Relaxed structures from a DFT study of Nb on Sc's site at the coherent twin boundary on (111) in Al3Sc (Pm-3m); a mirror twin

They can include metastable forms, forms that only their symmetry keeps from distorting, and reference structures, such as a clean host or a free molecule. Many lattices were held, and may come from another functional. Learned potentials proposed many of the starting structures, and made any amorphous part.

A periodic cell with the fault and a point defect at one site (126 Al, 1 Nb and 41 Sc atoms), relaxed in r2SCAN:
168
Lattice="8.668 -5.0045 0 0 10.0089 0 0 0 32.944" pbc="T T T"
Sc 5.779 -3.336 1.243
Al 1.443 -0.832 1.243
Al 4.336 -0.832 1.243
Al 7.222 -0.833 1.243
Al 0 1.665 1.243
Sc 2.889 1.668 1.248
Al 5.778 1.665 1.243
Al 1.447 4.171 1.243
Al 4.332 4.171 1.243
Al 7.224 4.171 1.243
Sc 0 6.673 1.243
Al 2.889 6.671 1.243
Al 7.221 -2.5 3.603
Sc 0.005 0.003 3.616
Al 2.889 0.006 3.611
Sc 5.774 0.003 3.616
Al 8.665 0.001 3.603
Al 1.45 2.499 3.611
Al 4.329 2.499 3.611
Al 7.225 2.504 3.603
Sc 2.889 4.999 3.616
Al 5.781 5.005 3.603
Al 1.445 7.504 3.603
Al 4.333 7.504 3.603
Al 7.23 -4.171 5.958
Al 5.776 -1.661 5.958
Sc 8.661 -1.664 5.97
Al 1.456 0.84 5.971
Al 4.323 0.84 5.971
Al 7.216 0.833 5.958
Al 2.889 3.324 5.971
Sc 5.786 3.34 5.97
Al 1.449 5.833 5.958
Al 4.33 5.833 5.958
Al 0.003 8.347 5.958
Sc 2.889 8.333 5.97
Sc 5.779 -3.336 8.291
Al 1.389 -0.777 8.291
Al 4.389 -0.777 8.291
Al 7.139 -0.785 8.291
Al 0.022 1.591 8.291
Al 5.757 1.591 8.291
Nb 2.889 1.668 8.291
Al 1.522 4.19 8.291
Al 4.257 4.19 8.291
Al 7.308 4.219 8.291
Al 2.889 6.575 8.291
Sc 0 6.673 8.291
Al 7.23 -4.171 10.624
Al 5.776 -1.661 10.624
Sc 8.661 -1.664 10.611
Al 1.456 0.84 10.61
Al 4.323 0.84 10.61
Al 7.216 0.833 10.624
Al 2.889 3.324 10.61
Sc 5.786 3.34 10.611
Al 1.449 5.833 10.624
Al 4.33 5.833 10.624
Al 0.003 8.347 10.624
Sc 2.889 8.333 10.611
Al 7.221 -2.5 12.979
Sc 0.005 0.003 12.966
Al 2.889 0.006 12.971
Sc 5.774 0.003 12.966
Al 8.665 0.001 12.979
Al 1.45 2.499 12.971
Al 4.329 2.499 12.971
Al 7.225 2.504 12.979
Sc 2.889 4.999 12.966
Al 5.781 5.005 12.979
Al 1.445 7.504 12.979
Al 4.333 7.504 12.979
Sc 5.779 -3.336 15.339
Al 1.443 -0.832 15.339
Al 4.336 -0.832 15.339
Al 7.222 -0.833 15.339
Al 0 1.665 15.339
Sc 2.889 1.668 15.334
Al 5.778 1.665 15.339
Al 1.447 4.171 15.339
Al 4.332 4.171 15.339
Al 7.224 4.171 15.339
Sc 0 6.673 15.339
Al 2.889 6.671 15.339
Al 7.224 -4.171 17.701
Sc 2.889 -1.668 17.698
Al 5.779 -1.667 17.701
Al 1.443 0.833 17.699
Al 4.336 0.833 17.699
Al 7.222 0.833 17.701
Sc 0 3.336 17.698
Al 2.889 3.338 17.699
Sc 5.778 3.336 17.698
Al 1.446 5.838 17.701
Al 4.333 5.838 17.701
Al 0 8.342 17.701
Al 4.332 -2.501 20.063
Al 7.225 -2.501 20.063
Sc 0 0 20.07
Al 2.889 -0.002 20.062
Sc 5.779 0 20.07
Al 1.443 2.503 20.062
Al 4.335 2.503 20.062
Al 7.221 2.504 20.063
Al 0 5.002 20.063
Sc 2.889 5.004 20.07
Al 5.779 5.002 20.063
Al 1.447 7.508 20.063
Sc 5.779 -3.336 22.434
Al 1.446 -0.835 22.417
Al 4.333 -0.835 22.417
Al 7.225 -0.835 22.416
Al 0 1.67 22.417
Sc 2.889 1.668 22.434
Al 5.779 1.67 22.417
Al 1.443 4.17 22.417
Al 4.335 4.17 22.417
Al 7.222 4.169 22.416
Sc 0 6.673 22.434
Al 2.889 6.675 22.416
Al 7.297 -4.213 24.763
Sc 2.889 -1.668 24.763
Al 5.779 -1.583 24.763
Al 1.369 0.791 24.763
Al 4.409 0.791 24.763
Al 7.149 0.791 24.763
Sc 0 3.336 24.763
Sc 5.778 3.336 24.763
Al 2.889 3.423 24.763
Al 1.519 5.796 24.763
Al 4.26 5.796 24.763
Al 0 8.426 24.763
Sc 5.779 -3.336 27.092
Al 1.446 -0.835 27.109
Al 4.333 -0.835 27.109
Al 7.225 -0.835 27.11
Al 0 1.67 27.109
Sc 2.889 1.668 27.091
Al 5.779 1.67 27.109
Al 1.443 4.17 27.109
Al 4.335 4.17 27.109
Al 7.222 4.169 27.11
Sc 0 6.673 27.092
Al 2.889 6.675 27.11
Al 4.332 -2.501 29.463
Al 7.225 -2.501 29.463
Sc 0 0 29.456
Al 2.889 -0.002 29.464
Sc 5.779 0 29.456
Al 1.443 2.503 29.464
Al 4.335 2.503 29.464
Al 7.221 2.504 29.463
Al 0 5.002 29.463
Sc 2.889 5.004 29.456
Al 5.779 5.002 29.463
Al 1.447 7.508 29.463
Al 7.224 -4.171 31.825
Sc 2.889 -1.668 31.828
Al 5.779 -1.667 31.825
Al 1.443 0.833 31.827
Al 4.336 0.833 31.827
Al 7.222 0.833 31.825
Sc 0 3.336 31.828
Al 2.889 3.338 31.827
Sc 5.778 3.336 31.828
Al 1.446 5.838 31.825
Al 4.333 5.838 31.825
Al 0 8.342 31.825

A periodic cell with the fault and a point defect at one site (126 Al, 1 Nb and 41 Sc atoms), relaxed in r2SCAN:
168
Lattice="8.668 -5.0045 0 0 10.0089 0 0 0 32.944" pbc="T T T"
Al 1.444 -0.832 1.246
Al 4.336 -0.835 1.246
Al 7.221 -0.835 1.246
Al 0.002 1.666 1.246
Sc 2.892 1.67 1.246
Al 5.779 1.675 1.246
Sc 8.665 1.67 1.246
Al 1.445 4.173 1.246
Al 4.34 4.167 1.246
Al 7.217 4.167 1.246
Al 2.888 6.671 1.246
Sc 5.779 6.67 1.246
Al 4.341 -2.506 3.61
Al 7.216 -2.506 3.61
Sc 0.002 0.001 3.607
Al 2.889 0.008 3.61
Sc 5.779 -0.002 3.607
Al 1.451 2.498 3.61
Al 4.343 2.507 3.612
Al 7.214 2.507 3.612
Al 0 5.012 3.61
Sc 2.888 5.005 3.607
Al 5.779 4.994 3.612
Al 1.438 7.502 3.61
Al 5.779 -1.666 5.945
Al 1.443 0.833 5.945
Al 4.347 0.857 5.944
Al 7.21 0.857 5.944
Al 2.916 3.336 5.944
Nb 5.779 3.336 5.903
Al 8.641 3.336 5.944
Al 1.447 5.837 5.945
Al 4.348 5.815 5.944
Al 7.21 5.815 5.944
Sc 2.889 -1.668 5.975
Sc 0 3.336 5.975
Al 8.654 -3.442 8.276
Sc 5.779 -3.319 8.283
Al 4.418 -0.769 8.276
Al 7.139 -0.769 8.276
Al 5.779 1.647 8.265
Sc 2.874 1.66 8.283
Al 1.543 4.211 8.276
Al 4.316 4.181 8.265
Al 7.241 4.181 8.265
Al 2.904 6.567 8.276
Sc 0.015 6.664 8.283
Al 1.346 9.215 8.276
Sc 2.889 -1.668 10.593
Al 5.779 -1.662 10.629
Al 1.439 0.831 10.629
Al 4.329 0.839 10.63
Al 7.229 0.839 10.63
Sc 0 3.336 10.593
Al 2.891 3.329 10.63
Al 8.666 3.329 10.63
Al 1.45 5.836 10.629
Al 4.341 5.84 10.63
Al 7.216 5.84 10.63
Sc 5.779 3.336 10.651
Al 4.333 -2.501 12.977
Al 7.224 -2.501 12.977
Al 2.888 -0.002 12.977
Sc 5.779 0.005 12.971
Al 1.443 2.502 12.977
Al 4.331 2.501 12.991
Al 7.226 2.501 12.991
Al 0.001 5.003 12.977
Sc 2.893 5.002 12.971
Al 5.779 5.008 12.991
Sc 8.664 5.002 12.971
Al 1.447 7.507 12.977
Sc 5.779 -3.334 15.344
Al 1.443 -0.834 15.34
Al 4.335 -0.833 15.34
Al 7.222 -0.833 15.34
Al -0.001 1.666 15.34
Sc 2.887 1.667 15.344
Al 5.779 1.667 15.344
Al 1.446 4.171 15.34
Al 4.333 4.171 15.344
Al 7.224 4.171 15.344
Sc 0.002 6.671 15.344
Al 2.89 6.671 15.34
Al 7.223 -4.171 17.703
Sc 2.889 -1.668 17.698
Al 5.779 -1.666 17.702
Al 1.443 0.833 17.702
Al 4.334 0.834 17.703
Al 7.223 0.834 17.703
Sc 0 3.336 17.698
Al 2.89 3.336 17.703
Sc 5.779 3.336 17.704
Al 1.447 5.837 17.702
Al 4.334 5.838 17.703
Al 0 8.341 17.703
Al 4.333 -2.501 20.065
Al 7.225 -2.501 20.065
Sc 0 0 20.071
Al 2.889 -0.002 20.065
Sc 5.779 0 20.071
Al 1.443 2.503 20.065
Al 4.335 2.503 20.065
Al 7.223 2.503 20.065
Al 0 5.003 20.065
Sc 2.89 5.004 20.071
Al 5.779 5.004 20.065
Al 1.446 7.507 20.065
Sc 5.779 -3.336 22.436
Al 1.446 -0.835 22.418
Al 4.332 -0.835 22.418
Al 7.225 -0.835 22.418
Al 0 1.67 22.418
Sc 2.889 1.668 22.436
Al 5.779 1.669 22.419
Al 1.443 4.169 22.418
Al 4.335 4.17 22.419
Al 7.223 4.17 22.419
Sc 0.001 6.672 22.436
Al 2.89 6.674 22.418
Al 7.298 -4.213 24.765
Sc 2.889 -1.668 24.764
Al 5.779 -1.582 24.765
Al 1.37 0.791 24.765
Al 4.408 0.791 24.765
Al 7.149 0.791 24.765
Sc 0 3.336 24.764
Sc 5.779 3.336 24.764
Al 2.889 3.422 24.765
Al 1.519 5.796 24.765
Al 4.26 5.796 24.765
Al 0 8.426 24.765
Sc 5.779 -3.336 27.094
Al 1.446 -0.835 27.111
Al 4.333 -0.835 27.111
Al 7.224 -0.835 27.111
Al 0 1.67 27.111
Sc 2.889 1.668 27.094
Al 5.779 1.67 27.111
Al 1.443 4.17 27.111
Al 4.335 4.17 27.111
Al 7.222 4.17 27.111
Sc 0 6.673 27.094
Al 2.889 6.674 27.111
Al 4.333 -2.501 29.465
Al 7.225 -2.501 29.465
Sc -0.001 0 29.457
Al 2.889 -0.002 29.465
Sc 5.779 0.001 29.457
Al 1.443 2.503 29.465
Al 4.334 2.502 29.465
Al 7.223 2.502 29.465
Al 0 5.003 29.465
Sc 2.89 5.004 29.457
Al 5.779 5.004 29.465
Al 1.446 7.507 29.465
Al 7.222 -4.171 31.826
Sc 2.889 -1.668 31.834
Al 5.779 -1.666 31.826
Al 1.443 0.833 31.826
Al 4.334 0.835 31.826
Al 7.224 0.835 31.826
Sc 0 3.336 31.834
Al 2.89 3.336 31.826
Sc 5.779 3.336 31.832
Al 1.446 5.838 31.826
Al 4.335 5.838 31.826
Al -0.001 8.34 31.826

A periodic cell with the fault and a point defect at one site (126 Al, 1 Nb and 41 Sc atoms), relaxed in r2SCAN:
168
Lattice="8.668 -5.0045 0 0 10.0089 0 0 0 32.944" pbc="T T T"
Sc 5.775 -3.334 1.242
Sc 2.893 1.67 1.242
Sc 0 6.669 1.242
Al 1.434 -0.828 1.269
Al 4.329 -0.838 1.251
Al 7.23 -0.837 1.251
Al 0 1.655 1.269
Al 5.778 1.675 1.251
Al 1.438 4.168 1.251
Al 4.339 4.166 1.251
Al 7.234 4.177 1.269
Al 2.89 6.679 1.251
Al 4.335 -2.503 3.596
Al 7.233 -2.519 3.595
Nb 0 0 3.615
Al 2.87 0 3.595
Sc 5.779 0 3.603
Al 1.435 2.485 3.595
Al 4.333 2.502 3.596
Al 7.233 2.519 3.595
Al 0 5.005 3.596
Sc 2.889 5.004 3.603
Al 5.798 5.005 3.595
Al 1.435 7.523 3.595
Al 7.225 -4.171 5.92
Al 5.777 -1.675 5.934
Al 1.443 0.833 5.92
Al 4.329 0.839 5.934
Al 7.23 0.836 5.934
Al 2.891 3.329 5.934
Al 1.438 5.841 5.934
Al 4.339 5.844 5.934
Al 0 8.343 5.92
Sc 2.893 -1.67 5.957
Sc 0 3.341 5.957
Sc 5.775 3.334 5.957
Sc 5.783 -3.339 8.276
Al 1.369 -0.79 8.276
Al 4.411 -0.792 8.279
Al 7.148 -0.788 8.279
Al 0 1.581 8.276
Al 5.777 1.58 8.279
Sc 2.885 1.666 8.276
Al 1.52 4.216 8.279
Al 4.257 4.213 8.279
Al 7.299 4.214 8.276
Al 2.891 6.585 8.279
Sc 0 6.677 8.276
Al 7.22 -4.168 10.625
Sc 2.89 -1.668 10.607
Al 5.779 -1.671 10.626
Al 1.448 0.836 10.625
Al 4.331 0.835 10.626
Al 7.226 0.836 10.626
Sc 0 3.337 10.607
Al 2.889 3.333 10.626
Sc 5.778 3.336 10.607
Al 1.442 5.841 10.626
Al 4.337 5.84 10.626
Al 0 8.336 10.625
Al 4.335 -2.503 12.98
Al 7.222 -2.503 12.979
Sc 0 0 12.968
Al 2.889 0.002 12.979
Sc 5.779 0 12.971
Al 1.446 2.501 12.979
Al 4.333 2.501 12.98
Al 7.225 2.502 12.979
Al 0 5.006 12.98
Sc 2.889 5.004 12.971
Al 5.779 5.006 12.979
Al 1.443 7.506 12.979
Sc 5.778 -3.336 15.344
Al 1.443 -0.833 15.34
Al 4.335 -0.834 15.341
Al 7.223 -0.834 15.341
Al 0 1.666 15.34
Sc 2.89 1.668 15.344
Al 5.779 1.667 15.341
Al 1.445 4.171 15.341
Al 4.333 4.171 15.341
Al 7.225 4.171 15.34
Sc 0 6.672 15.344
Al 2.889 6.672 15.341
Al 7.225 -4.171 17.703
Sc 2.889 -1.668 17.701
Al 5.779 -1.667 17.703
Al 1.443 0.833 17.703
Al 4.335 0.833 17.703
Al 7.222 0.833 17.703
Sc 0 3.336 17.701
Al 2.889 3.338 17.703
Sc 5.779 3.336 17.701
Al 1.446 5.838 17.703
Al 4.333 5.838 17.703
Al 0 8.342 17.703
Al 4.332 -2.501 20.066
Al 7.225 -2.501 20.066
Sc 0 0 20.074
Al 2.889 -0.002 20.066
Sc 5.779 0 20.074
Al 1.443 2.503 20.066
Al 4.336 2.503 20.066
Al 7.221 2.503 20.066
Al 0 5.002 20.066
Sc 2.889 5.004 20.074
Al 5.778 5.002 20.066
Al 1.447 7.508 20.066
Sc 5.779 -3.336 22.437
Al 1.447 -0.835 22.42
Al 4.332 -0.835 22.42
Al 7.225 -0.835 22.42
Al 0 1.67 22.42
Sc 2.889 1.668 22.437
Al 5.779 1.67 22.42
Al 1.443 4.169 22.42
Al 4.336 4.169 22.42
Al 7.221 4.169 22.42
Sc 0 6.673 22.437
Al 2.889 6.675 22.42
Al 7.297 -4.213 24.768
Sc 2.889 -1.668 24.767
Al 5.778 -1.583 24.767
Al 1.371 0.791 24.768
Al 4.408 0.792 24.767
Al 7.15 0.791 24.767
Sc 0 3.336 24.767
Sc 5.779 3.337 24.767
Al 2.89 3.422 24.767
Al 1.518 5.795 24.767
Al 4.26 5.796 24.767
Al 0 8.426 24.768
Sc 5.779 -3.336 27.096
Al 1.448 -0.836 27.116
Al 4.332 -0.835 27.114
Al 7.225 -0.835 27.114
Al 0 1.672 27.116
Sc 2.889 1.668 27.096
Al 5.778 1.67 27.114
Al 1.443 4.169 27.114
Al 4.336 4.169 27.114
Al 7.22 4.169 27.116
Sc 0 6.673 27.096
Al 2.89 6.675 27.114
Al 4.332 -2.501 29.467
Al 7.226 -2.501 29.468
Sc 0 0 29.468
Al 2.889 -0.003 29.468
Sc 5.779 0 29.462
Al 1.442 2.504 29.468
Al 4.336 2.503 29.467
Al 7.221 2.504 29.468
Al 0 5.002 29.467
Sc 2.889 5.004 29.462
Al 5.779 5.001 29.468
Al 1.447 7.508 29.468
Al 7.229 -4.174 31.836
Sc 2.884 -1.665 31.837
Al 5.777 -1.667 31.83
Al 1.439 0.831 31.836
Al 4.336 0.835 31.83
Al 7.223 0.832 31.83
Sc 0 3.33 31.837
Al 2.891 3.338 31.83
Sc 5.784 3.339 31.837
Al 1.445 5.836 31.83
Al 4.332 5.84 31.83
Al 0 8.347 31.836

A periodic cell with the fault and a point defect at one site (126 Al, 1 Nb and 41 Sc atoms), relaxed in r2SCAN:
168
Lattice="8.668 -5.0045 0 0 10.0089 0 0 0 32.944" pbc="T T T"
Sc 5.779 -3.336 1.233
Al 1.453 -0.817 1.235
Al 4.325 -0.817 1.235
Al 7.222 -0.833 1.235
Al 0.019 1.667 1.235
Nb 2.889 1.668 1.233
Al 5.759 1.667 1.235
Al 1.455 4.154 1.235
Al 4.323 4.154 1.235
Al 7.225 4.171 1.235
Sc 0 6.673 1.233
Al 2.889 6.671 1.235
Al 4.328 -2.5 3.58
Al 7.228 -2.498 3.58
Al 2.889 0.012 3.565
Sc 5.782 -0.002 3.593
Al 1.455 2.496 3.565
Al 4.323 2.496 3.565
Al 7.218 2.506 3.58
Al -0.001 4.998 3.58
Sc 2.889 5.009 3.593
Al 5.779 4.998 3.58
Sc 8.664 5.002 3.593
Al 1.45 7.509 3.58
Sc 2.889 -1.662 5.948
Al 5.78 -1.669 5.936
Al 1.451 0.838 5.929
Al 4.327 0.838 5.929
Al 7.225 0.833 5.936
Sc 0.005 3.333 5.948
Al 2.889 3.329 5.929
Sc 5.774 3.333 5.948
Al 8.666 3.335 5.936
Al 1.445 5.84 5.936
Al 4.334 5.84 5.936
Al 7.222 5.838 5.936
Sc 5.779 -3.336 8.278
Al 1.372 -0.791 8.281
Al 4.407 -0.791 8.281
Al 7.149 -0.791 8.281
Al 0 1.583 8.281
Al 5.778 1.583 8.281
Sc 2.889 1.668 8.274
Al 1.518 4.212 8.281
Al 4.26 4.212 8.281
Al 7.298 4.213 8.281
Al 2.889 6.587 8.281
Sc 0 6.673 8.278
Al 7.222 -4.169 10.627
Sc 2.889 -1.668 10.61
Al 5.778 -1.67 10.627
Al 1.446 0.835 10.628
Al 4.332 0.835 10.628
Al 7.225 0.835 10.627
Sc 0 3.336 10.61
Al 2.889 3.334 10.628
Sc 5.779 3.336 10.61
Al 1.443 5.839 10.627
Al 4.336 5.839 10.627
Al 0 8.339 10.627
Al 4.335 -2.503 12.981
Al 7.222 -2.503 12.981
Sc 0 0 12.973
Al 2.889 0.003 12.98
Sc 5.779 0 12.973
Al 1.447 2.501 12.98
Al 4.332 2.501 12.98
Al 7.225 2.501 12.981
Al 0 5.006 12.981
Sc 2.889 5.004 12.973
Al 5.779 5.006 12.981
Al 1.443 7.506 12.981
Sc 5.779 -3.336 15.346
Al 1.444 -0.833 15.344
Al 4.335 -0.833 15.344
Al 7.223 -0.834 15.343
Al 0 1.667 15.344
Sc 2.889 1.668 15.347
Al 5.779 1.667 15.344
Al 1.446 4.171 15.344
Al 4.333 4.171 15.344
Al 7.224 4.171 15.343
Sc 0 6.673 15.346
Al 2.889 6.672 15.343
Al 7.224 -4.171 17.707
Sc 2.889 -1.668 17.704
Al 5.779 -1.667 17.707
Al 1.443 0.833 17.707
Al 4.335 0.833 17.707
Al 7.222 0.833 17.707
Sc 0 3.336 17.704
Al 2.889 3.338 17.707
Sc 5.779 3.336 17.704
Al 1.446 5.838 17.707
Al 4.333 5.838 17.707
Al 0 8.342 17.707
Al 4.332 -2.502 20.07
Al 7.225 -2.501 20.07
Sc 0 0 20.078
Al 2.889 -0.002 20.069
Sc 5.778 0 20.078
Al 1.443 2.503 20.069
Al 4.336 2.503 20.069
Al 7.222 2.504 20.07
Al 0 5.003 20.07
Sc 2.889 5.004 20.078
Al 5.779 5.003 20.07
Al 1.447 7.507 20.07
Sc 5.779 -3.336 22.443
Al 1.447 -0.835 22.424
Al 4.332 -0.835 22.424
Al 7.224 -0.835 22.424
Al 0 1.671 22.424
Sc 2.889 1.668 22.438
Al 5.778 1.671 22.424
Al 1.443 4.169 22.424
Al 4.336 4.169 22.424
Al 7.222 4.17 22.424
Sc 0 6.673 22.443
Al 2.889 6.674 22.424
Al 7.298 -4.213 24.771
Sc 2.889 -1.669 24.771
Al 5.778 -1.582 24.771
Al 1.373 0.793 24.772
Al 4.406 0.793 24.772
Al 7.148 0.792 24.771
Sc -0.001 3.337 24.771
Sc 5.779 3.337 24.771
Al 2.889 3.419 24.772
Al 1.519 5.795 24.771
Al 4.26 5.795 24.771
Al 0.001 8.427 24.771
Sc 5.779 -3.336 27.103
Al 1.446 -0.834 27.117
Al 4.333 -0.834 27.117
Al 7.225 -0.835 27.117
Al 0.001 1.669 27.117
Sc 2.889 1.668 27.109
Al 5.778 1.669 27.117
Al 1.444 4.17 27.117
Al 4.334 4.17 27.117
Al 7.222 4.17 27.117
Sc 0 6.673 27.103
Al 2.889 6.674 27.117
Al 7.224 -2.5 29.471
Sc 0.004 0.003 29.467
Al 2.889 0.005 29.477
Sc 5.774 0.003 29.467
Al 8.666 -0.002 29.471
Al 1.449 2.5 29.477
Al 4.33 2.5 29.477
Al 7.222 2.505 29.471
Sc 2.889 4.999 29.467
Al 5.78 5.002 29.471
Al 1.447 7.506 29.471
Al 4.331 7.506 29.471
Al 7.232 -4.176 31.835
Al 5.779 -1.658 31.835
Sc 8.665 -1.666 31.831
Al 1.453 0.839 31.848
Al 4.326 0.839 31.848
Al 7.215 0.828 31.835
Al 2.889 3.327 31.848
Sc 5.782 3.338 31.831
Al 1.454 5.834 31.835
Al 4.325 5.834 31.835
Sc 2.889 8.337 31.831
Al -0.001 8.351 31.835
